Relaxed point defects in Ca3SnO (Pm-3m)

Each is one defect in a periodic cell, named by the atoms that it adds and removes. Nearby atoms may have rearranged, and its site needn't be the most stable one. Unless it was free, the lattice is the bulk crystal's, which may come from another functional.

B in place of one O atom (BCa30O9Sn10, charge +1), loosely relaxed in r2SCAN:
50
Lattice="9.6338 0 -4.8169 4.8169 0 9.6338 0 -9.6338 4.8169" pbc="T T T"
Ca 9.605 -2.459 -2.315
O 7.202 -2.433 -2.319
Ca 7.179 -0.023 -2.311
Ca 7.225 -7.196 0.044
Sn 4.859 -4.773 0.038
Sn 9.682 -4.779 0.038
Ca 2.435 -2.411 0.039
Ca 7.218 -2.408 0.065
Ca 4.9 -7.18 2.342
Ca 2.457 -4.741 2.339
O 7.267 -7.218 2.419
Ca 9.624 -7.205 2.368
O 2.539 -7.099 2.383
O 2.42 -2.366 2.418
Ca 9.635 -2.377 2.435
O 12.032 -2.398 2.428
Ca 2.44 -0.007 2.37
Ca 12.011 -0.004 2.427
Ca 7.271 -4.77 2.481
Ca 12.044 -4.69 2.464
O 7.258 -2.362 2.46
Ca 4.864 -2.35 2.478
Ca 2.82 -6.849 4.708
Sn 9.665 -9.609 4.82
Ca 7.283 -7.203 4.838
Ca 2.414 -2.375 4.832
Sn 4.868 -9.572 4.883
Sn 9.655 -4.83 4.863
Sn 4.973 -4.666 4.867
Ca 11.932 -2.499 4.892
Ca 7.287 -2.287 4.896
Sn 14.087 -0.372 4.886
B 1.136 -8.535 5.017
Ca 12.126 -7.194 5.002
Ca 4.835 -2.409 7.221
Ca 7.277 -9.604 7.256
Ca 4.982 -7.182 7.32
O 7.287 -7.19 7.263
Ca 9.659 -7.197 7.284
O 12.09 -7.226 7.327
Ca 7.293 -4.768 7.257
Ca 12.056 -4.81 7.315
Ca 9.635 -2.369 7.313
O 7.244 -2.34 7.317
Sn 4.846 -9.58 9.715
Sn 9.662 -9.607 9.683
Ca 7.272 -7.213 9.694
Sn 4.838 -4.803 9.679
Ca 7.232 -9.523 12.258
Ca 4.944 -7.215 12.264

B in place of one O atom (BCa30O9Sn10, charge +3), loosely relaxed in r2SCAN:
50
Lattice="9.6338 0 -4.8169 4.8169 0 9.6338 0 -9.6338 4.8169" pbc="T T T"
O 7.262 -2.359 -2.368
Ca 9.649 -2.406 -2.358
Ca 7.251 -7.175 0.038
Sn 4.852 -4.772 0.033
Ca 2.463 -2.374 0.019
Ca 7.247 -2.364 0.044
Sn 9.693 -4.821 0.052
O 2.452 -7.189 2.411
Ca 4.882 -7.186 2.377
O 7.237 -7.195 2.433
Ca 2.451 -4.762 2.362
Ca 7.221 -4.759 2.441
Ca 12.053 -4.635 2.437
O 2.429 -2.401 2.424
O 7.256 -2.369 2.446
Ca 9.631 -2.384 2.418
O 12.042 -2.386 2.41
Ca 7.225 -9.608 2.472
Ca 4.878 -2.414 2.452
Ca 9.524 -7.081 2.571
Ca 2.581 -0.108 2.595
Sn 14.232 -0.253 4.618
Ca 2.651 -7.021 4.692
Sn 9.675 -9.578 4.816
Sn 9.686 -4.811 4.848
Ca 2.414 -2.442 4.835
Sn 4.835 -9.562 4.897
Ca 7.23 -7.187 4.86
Sn 4.869 -4.787 4.869
Ca 7.294 -2.37 4.853
Ca 11.962 -2.447 4.858
Ca 12.092 -7.142 5.036
B 1.029 -8.653 5.732
Ca 4.854 -2.448 7.143
Ca 11.978 -9.629 7.183
Ca 7.283 -9.606 7.27
Ca 5.029 -7.159 7.295
O 7.292 -7.183 7.268
Ca 9.661 -7.173 7.297
O 12.097 -7.2 7.302
Ca 7.316 -4.76 7.259
Ca 12.069 -4.761 7.333
O 7.259 -2.353 7.266
Ca 9.667 -2.358 7.294
Sn 4.804 -4.797 9.63
Sn 4.844 -9.562 9.69
Sn 9.688 -9.613 9.668
Ca 7.296 -7.186 9.679
Ca 7.299 -9.594 12.07
Ca 4.882 -7.159 12.118

B in place of one O atom (BCa30O9Sn10, charge +2, atomic moments summing to 0.3 μB), loosely relaxed in r2SCAN:
50
Lattice="9.6338 0 -4.8169 4.8169 0 9.6338 0 -9.6338 4.8169" pbc="T T T"
O 7.258 -2.355 -2.371
Ca 9.655 -2.377 -2.367
Ca 7.245 -7.175 0.037
Sn 4.864 -4.766 0.042
Sn 9.687 -4.808 0.041
Ca 2.455 -2.356 0.038
Ca 7.247 -2.361 0.045
Ca 11.946 -0.005 2.321
Ca 4.886 -7.175 2.41
O 7.271 -7.201 2.431
Ca 2.457 -4.759 2.392
Ca 7.253 -4.772 2.444
O 2.438 -2.363 2.435
O 7.259 -2.367 2.446
Ca 9.631 -2.397 2.408
O 12.012 -2.412 2.382
Ca 7.227 -9.604 2.462
O 2.459 -7.187 2.452
Ca 9.62 -7.122 2.522
Ca 12.066 -4.687 2.451
Ca 4.876 -2.403 2.459
Ca 2.587 -0.018 2.589
Sn 14.124 -0.313 4.533
Sn 9.653 -9.588 4.809
Ca 2.633 -7.045 4.788
Ca 11.931 -2.487 4.845
Ca 2.406 -2.431 4.827
Sn 4.852 -9.559 4.895
Ca 7.26 -7.173 4.858
Sn 4.883 -4.77 4.851
Sn 9.665 -4.796 4.862
Ca 7.302 -2.366 4.856
Ca 12.113 -7.11 4.997
B 0.981 -8.792 5.618
Ca 4.842 -2.473 7.131
Ca 7.279 -9.599 7.274
O 7.292 -7.179 7.281
Ca 9.662 -7.16 7.283
O 12.093 -7.197 7.298
Ca 4.998 -7.124 7.322
Ca 7.318 -4.758 7.277
Ca 12.078 -4.757 7.329
O 7.257 -2.354 7.278
Ca 9.664 -2.356 7.3
Sn 4.877 -9.558 9.718
Sn 9.684 -9.602 9.666
Ca 7.304 -7.178 9.702
Sn 4.852 -4.754 9.681
Ca 7.285 -9.594 12.101
Ca 4.881 -7.162 12.131

B in place of one O atom (BCa60O19Sn20, charge -1, atomic moments summing to 1 μB), relaxed in r2SCAN:
100
Lattice="4.8169 9.6338 9.6338 9.6338 -4.8169 9.6338 4.8169 9.6338 -9.6338" pbc="T T T"
Ca 7.231 7.215 -4.815
Ca 7.226 12.041 -4.753
Ca 7.223 4.821 -2.407
Ca 4.818 7.226 -2.409
O 7.23 7.229 -2.412
Ca 9.638 7.227 -2.417
Ca 7.229 9.633 -2.402
O 7.227 12.042 -2.362
Ca 9.639 12.041 -2.404
Ca 7.225 14.452 -2.401
Ca 2.411 2.411 -0.067
Sn 4.838 4.832 -0.016
Sn 9.633 4.818 -0.005
Ca 7.221 7.225 -0.007
Ca 12.015 7.226 -0.011
Sn 4.818 9.636 0.004
Sn 9.627 9.637 0.002
Ca 7.227 12.043 0.008
Sn 9.634 14.45 0.004
Ca 2.429 -0.072 2.409
B 2.41 2.409 2.406
Ca 4.944 2.383 2.407
O 7.303 2.403 2.408
Ca 9.655 2.401 2.408
O 12.047 2.406 2.408
Ca 7.247 4.82 2.408
Ca 12.024 4.815 2.407
Ca 4.817 7.228 2.408
O 7.223 7.229 2.408
Ca 9.616 7.234 2.408
O 11.967 7.232 2.407
Ca 14.327 7.252 2.408
Ca 7.22 9.634 2.408
Ca 12.012 9.648 2.408
O 7.227 12.043 2.408
Ca 9.632 12.045 2.408
O 12.033 12.046 2.408
Ca 12.041 14.441 2.408
Ca 7.234 14.451 2.408
O 12.051 16.808 2.408
Ca 9.636 16.858 2.407
Sn 4.854 -0.029 4.842
Sn 9.641 -0.002 4.815
Ca 7.255 2.409 4.826
Ca 12.049 2.41 4.822
Sn 4.837 4.832 4.832
Sn 9.637 4.818 4.821
Sn 14.433 4.803 4.831
Ca 7.221 7.224 4.822
Ca 12.017 7.228 4.826
Sn 4.819 9.634 4.813
Sn 9.627 9.636 4.815
Sn 14.418 9.663 4.843
Ca 7.227 12.043 4.808
Ca 12.044 12.042 4.823
Sn 9.634 14.452 4.813
Sn 14.451 14.45 4.819
O 7.229 -2.415 7.227
Ca 9.631 -2.406 7.22
Ca 7.227 0.001 7.226
Ca 12.042 0.002 7.218
O 7.224 2.416 7.223
Ca 9.631 2.408 7.233
O 12.04 2.407 7.228
Ca 7.224 4.821 7.223
Ca 12.047 4.814 7.223
Ca 4.818 7.226 7.225
O 7.23 7.229 7.228
Ca 9.639 7.228 7.233
O 12.046 7.219 7.223
Ca 14.449 7.228 7.229
Ca 7.229 9.633 7.217
Ca 12.044 9.634 7.226
O 7.226 12.043 7.177
Ca 9.639 12.041 7.221
O 12.042 12.049 7.227
Ca 14.449 12.041 7.218
O 16.856 12.04 7.222
Ca 16.863 14.447 7.227
Sn 9.601 0.03 9.607
Ca 7.228 2.409 9.627
Ca 12.039 2.421 9.63
Sn 9.636 4.818 9.63
Ca 7.231 7.214 9.631
Ca 12.043 7.227 9.626
Sn 9.669 9.606 9.609
Sn 14.462 9.633 9.636
Ca 12.072 12.041 9.624
Ca 16.866 12.045 9.628
Sn 19.25 14.436 9.615
Ca 12.024 0.073 12.038
Ca 9.625 2.419 12.041
O 12.036 2.461 12.041
Ca 12.046 4.828 12.042
Ca 9.646 7.216 12.041
O 12.054 7.222 12.041
Ca 14.455 7.223 12.042
Ca 12.077 9.62 12.041
Ca 12.039 2.42 14.452
Ca 12.042 7.225 14.457

B in place of one O atom (BCa60O19Sn20, charge -2, atomic moments summing to 0.5 μB), relaxed in r2SCAN:
100
Lattice="4.8169 9.6338 9.6338 9.6338 -4.8169 9.6338 4.8169 9.6338 -9.6338" pbc="T T T"
Ca 7.23 7.212 -4.815
Ca 7.223 12.041 -4.827
Ca 2.407 4.809 -2.39
Ca 7.223 4.825 -2.403
Ca 4.816 7.226 -2.408
O 7.237 7.234 -2.418
Ca 9.641 7.228 -2.416
Ca 7.227 9.642 -2.427
O 7.225 12.042 -2.354
Ca 9.625 12.044 -2.426
Ca 7.222 14.442 -2.426
Ca 2.41 2.409 0.01
Sn 9.632 4.815 -0.004
Sn 4.859 4.863 -0.029
Ca 7.221 7.236 -0.012
Ca 12.029 7.22 -0.001
Sn 9.627 9.634 0.007
Ca 7.225 12.042 -0.002
Sn 9.637 14.439 0.006
Ca 2.411 -0.079 2.41
B 2.408 2.408 2.408
Ca 4.896 2.406 2.408
O 7.313 2.411 2.408
Ca 9.65 2.404 2.409
O 12.043 2.396 2.408
Ca 7.237 4.824 2.409
Ca 12.03 4.81 2.407
Ca 4.82 7.239 2.407
O 7.223 7.237 2.408
Ca 9.617 7.229 2.408
O 11.955 7.223 2.408
Ca 14.372 7.228 2.408
Ca 7.22 9.636 2.407
Ca 12.028 9.638 2.41
O 7.225 12.042 2.408
Ca 9.631 12.038 2.408
O 12.029 12.041 2.408
Ca 7.231 14.448 2.409
Ca 12.036 14.435 2.407
Ca 9.629 16.845 2.407
O 12.044 16.77 2.408
Sn 4.869 -0.039 4.845
Sn 9.637 -0.001 4.811
Ca 7.239 2.416 4.819
Ca 12.045 2.399 4.829
Sn 9.635 4.818 4.819
Sn 14.41 4.768 4.845
Sn 4.852 4.863 4.848
Ca 7.222 7.233 4.829
Ca 12.03 7.22 4.819
Sn 9.623 9.632 4.812
Sn 14.406 9.68 4.847
Ca 7.226 12.043 4.819
Ca 12.033 12.037 4.83
Sn 9.64 14.44 4.808
Sn 14.449 14.443 4.811
O 7.234 -2.419 7.236
Ca 9.642 -2.411 7.244
Ca 7.225 0 7.227
O 7.216 2.419 7.216
Ca 9.626 2.406 7.233
O 12.03 2.4 7.236
Ca 7.223 4.824 7.219
Ca 12.045 4.809 7.22
Ca 4.816 7.225 7.226
O 7.236 7.233 7.236
Ca 9.64 7.227 7.232
O 12.049 7.214 7.217
Ca 14.458 7.222 7.207
Ca 7.228 9.641 7.243
Ca 12.042 9.634 7.226
O 7.226 12.042 7.172
Ca 9.626 12.045 7.244
Ca 14.444 12.04 7.219
O 16.847 12.035 7.215
O 12.035 12.054 7.235
Ca 16.861 14.444 7.231
Sn 9.584 0.043 9.605
Ca 7.217 2.405 9.621
Ca 12.039 2.423 9.633
Sn 9.634 4.82 9.636
Sn 14.446 4.829 9.643
Ca 7.227 7.21 9.633
Ca 12.051 7.23 9.621
Sn 9.68 9.588 9.606
Sn 14.463 9.637 9.639
Ca 12.056 12.046 9.632
Ca 16.862 12.033 9.622
Sn 19.23 14.405 9.603
Ca 12.038 0.078 12.04
Ca 9.625 2.417 12.04
O 12.04 2.497 12.042
Ca 12.047 4.833 12.043
Ca 9.642 7.216 12.044
O 12.054 7.227 12.042
Ca 14.453 7.229 12.041
Ca 12.057 9.629 12.039
Sn 14.448 4.827 14.445
Ca 12.04 2.424 14.452
Ca 12.048 7.227 14.464

B in place of one O atom (BCa60O19Sn20, atomic moments summing to 1.4 μB), relaxed in r2SCAN:
100
Lattice="4.8169 9.6338 9.6338 9.6338 -4.8169 9.6338 4.8169 9.6338 -9.6338" pbc="T T T"
Ca 7.222 7.205 -4.803
Ca 7.229 12.039 -4.684
Ca 7.226 4.816 -2.404
Ca 4.817 7.226 -2.408
O 7.225 7.221 -2.402
Ca 9.631 7.226 -2.414
Ca 7.224 9.622 -2.38
Ca 9.647 12.042 -2.381
O 7.226 12.042 -2.349
Ca 2.407 2.412 -0.134
Sn 4.833 4.822 -0.009
Sn 9.63 4.817 -0.005
Ca 7.226 7.219 0
Ca 12.016 7.226 -0.015
Sn 4.818 9.633 0.006
Sn 9.636 9.637 0.005
Ca 7.227 12.043 0.013
Sn 9.632 14.455 0.007
Ca 2.403 -0.115 2.411
B 2.409 2.409 2.407
Ca 4.944 2.406 2.411
O 7.281 2.411 2.409
Ca 9.643 2.4 2.408
O 12.04 2.403 2.408
Ca 7.252 4.827 2.409
Ca 12.018 4.807 2.407
Ca 4.828 7.246 2.407
O 7.228 7.232 2.408
Ca 9.625 7.235 2.409
O 11.987 7.224 2.408
Ca 14.324 7.229 2.406
Ca 7.233 9.635 2.408
Ca 12.022 9.643 2.409
O 7.226 12.042 2.409
Ca 9.634 12.05 2.408
O 12.038 12.045 2.408
Ca 12.035 14.444 2.408
Ca 9.623 16.841 2.409
O 12.043 16.811 2.409
Sn 4.827 -0.012 4.828
Sn 9.631 -0.003 4.812
Ca 7.252 2.41 4.831
Ca 12.042 2.417 4.817
Sn 4.828 4.823 4.825
Sn 9.639 4.818 4.821
Sn 14.436 4.813 4.826
Ca 7.227 7.216 4.817
Ca 12.02 7.228 4.831
Sn 4.82 9.629 4.81
Sn 9.635 9.638 4.814
Sn 14.449 9.646 4.83
Ca 7.226 12.043 4.804
Ca 12.054 12.042 4.817
Sn 9.633 14.454 4.812
Sn 14.451 14.451 4.818
O 7.22 -2.408 7.219
Ca 9.621 -2.406 7.197
Ca 7.226 0 7.226
Ca 12.045 0.013 7.196
O 7.231 2.409 7.232
Ca 9.637 2.409 7.232
O 12.042 2.414 7.22
Ca 7.226 4.815 7.22
Ca 12.043 4.819 7.222
Ca 4.817 7.225 7.226
O 7.226 7.221 7.22
Ca 9.632 7.226 7.231
O 12.038 7.225 7.232
Ca 7.224 9.623 7.195
Ca 12.043 9.634 7.225
O 7.226 12.043 7.167
Ca 9.647 12.042 7.195
O 12.048 12.044 7.219
Ca 14.453 12.044 7.22
O 16.859 12.047 7.231
Ca 16.859 14.454 7.231
Ca 14.439 7.227 7.255
Ca 16.863 9.645 7.255
Sn 9.628 0.013 9.619
Ca 7.235 2.41 9.633
Ca 12.047 2.431 9.62
Sn 9.635 4.817 9.632
Ca 7.223 7.203 9.621
Ca 12.032 7.226 9.634
Sn 9.641 9.625 9.62
Sn 14.452 9.632 9.637
Ca 12.068 12.042 9.62
Ca 16.859 12.053 9.634
Sn 19.256 14.447 9.621
Ca 12.048 0.116 12.038
Ca 9.625 2.427 12.041
O 12.043 2.457 12.042
Ca 12.05 4.825 12.043
Ca 9.643 7.207 12.042
O 12.048 7.224 12.042
Ca 14.452 7.219 12.042
Ca 12.065 9.625 12.041
Ca 16.854 9.633 12.042
Ca 12.046 2.432 14.464
Ca 12.034 7.224 14.451
